Relaxed crystal structures

LuBiF6 (Cmme), relaxed in r2SCAN:
{"group": "Cmme", "cell": {"a": 7.58, "b": 11.268, "c": 5.167}, "sites": [["Lu", "4a", 0.25, 0, 0], ["Bi", "4g", 0, 0.25, 0.4849], ["F", "8m", 0, 0.075, 0.1827], ["F", "16o", 0.3232, 0.1387, 0.2748]]}

LuBiF6 (Pmc21), relaxed in r2SCAN:
{"group": "Pmc2_1", "cell": {"a": 6.918, "b": 4.751, "c": 6.251}, "sites": [["Lu", "2a", 0, 0.7876, 0.367], ["Bi", "2b", 0.5, 0.7132, 0.6377], ["F", "2a", 0, 0.3953, 0.5484], ["F", "2b", 0.5, 0.1436, 0.4829], ["F", "4c", 0.1791, 0.0914, 0.1625], ["F", "4c", 0.3022, 0.3842, 0.8388]]}

LuBiF6 (P-6m2), relaxed in r2SCAN:
{"group": "P-6m2", "cell": {"a": 3.98, "c": 6.992}, "sites": [["Lu", "1c", "1/3", "2/3", 0], ["Bi", "1f", "2/3", "1/3", 0.5], ["F", "1a", 0, 0, 0], ["F", "1b", 0, 0, 0.5], ["F", "2h", "1/3", "2/3", 0.3182], ["F", "2i", "2/3", "1/3", 0.166]]}

PbHfF6 (P21/m), relaxed in r2SCAN:
{"group": "P2_1/m", "cell": {"a": 6.422, "b": 6.759, "c": 5.01, "beta": 86.47}, "sites": [["Hf", "2e", 0.3733, 0.25, 0.0297], ["Pb", "2e", 0.8561, 0.25, 0.4641], ["F", "2e", 0.514, 0.25, 0.6606], ["F", "2e", 0.1042, 0.25, 0.8493], ["F", "4f", 0.211, 0.066, 0.2985], ["F", "4f", 0.6244, 0.0679, 0.1404]]}
